Relaxed structures: InAs0.5625P0.4375/In0.75Ga0.25As0.625P0.375 on InP(001)

Each layer is strained to the substrate's lattice, and an alloy is one quasirandom cell.

A superlattice of the two layers (As32Ga5In43P16), relaxed in r2SCAN:
96
Lattice="8.3226 0 0 0 8.3226 0 0 0 36.0973" pbc="T T T"
In 4.174 4.173 0.742
In 8.271 0.002 0.832
In 8.312 4.157 0.794
In 4.21 8.308 0.778
As 2.096 0.004 2.316
As 2.099 4.158 2.32
As 6.226 4.174 2.333
P 6.223 8.307 2.327
In 6.233 2.036 3.812
In 2.089 2.08 3.881
In 2.125 6.245 3.894
In 6.206 6.283 3.855
As 4.186 2.076 5.413
As 8.297 2.075 5.399
P 4.182 6.249 5.384
As 8.309 6.248 5.393
In 4.21 4.215 6.903
In 4.204 8.271 6.911
In 8.274 4.164 6.954
In 8.279 8.32 6.962
As 2.097 4.178 8.441
P 6.224 4.179 8.446
As 2.097 8.307 8.44
P 6.224 8.307 8.445
In 6.196 2.081 9.886
In 6.237 6.243 9.933
In 2.131 2.075 9.974
In 2.083 6.249 10.02
P 4.19 2.07 11.446
As 8.299 2.071 11.441
P 4.186 6.251 11.442
P 8.295 6.253 11.429
In 4.172 4.163 12.885
In 8.315 4.215 12.924
In 4.207 8.32 12.925
In 8.274 8.27 12.964
As 2.092 4.192 14.458
As 6.232 4.179 14.467
As 2.09 8.295 14.458
P 6.23 8.301 14.462
In 6.257 2.037 15.939
In 2.062 2.082 15.976
In 6.193 6.282 15.999
In 2.13 6.244 16.069
As 4.17 2.078 17.485
As 8.31 2.076 17.547
P 4.192 6.247 17.547
As 8.293 6.247 17.553
In 4.192 4.18 19.024
In 4.181 8.306 19.024
In 8.296 0.001 19.124
In 8.285 4.162 19.118
As 2.117 4.196 20.589
As 2.119 8.293 20.588
As 6.194 0.086 20.674
As 6.196 4.08 20.694
In 2.137 2.078 22.09
Ga 6.179 2.073 22.11
In 2.183 6.25 22.193
In 6.162 6.255 22.157
As 8.227 2.06 23.446
As 8.315 6.264 23.594
As 4.248 2.07 23.651
P 4.196 6.262 23.769
In 8.284 4.116 25.02
Ga 4.202 4.186 24.99
In 8.29 0.048 25.094
Ga 4.196 8.308 25.065
As 2.19 4.165 26.377
P 2.195 8.32 26.374
P 6.127 0.083 26.482
As 6.13 4.077 26.493
In 2.165 2.037 27.864
Ga 6.139 2.028 27.856
In 2.123 6.285 27.91
In 6.206 6.286 27.91
As 8.215 2.063 29.204
P 4.264 2.062 29.297
P 8.314 6.256 29.326
P 4.176 6.252 29.415
In 4.207 0.035 30.817
In 4.204 4.119 30.79
In 8.281 4.166 30.779
In 8.277 8.316 30.808
As 2.081 0.004 32.299
As 2.081 4.155 32.294
As 6.242 0.086 32.44
As 6.243 4.071 32.419
In 2.063 2.076 33.85
Ga 6.253 2.083 33.859
In 2.139 6.246 33.858
In 6.199 6.235 33.889
As 4.255 2.071 35.288
As 8.221 2.071 35.323
P 4.16 6.249 35.388
As 0.013 6.25 35.367
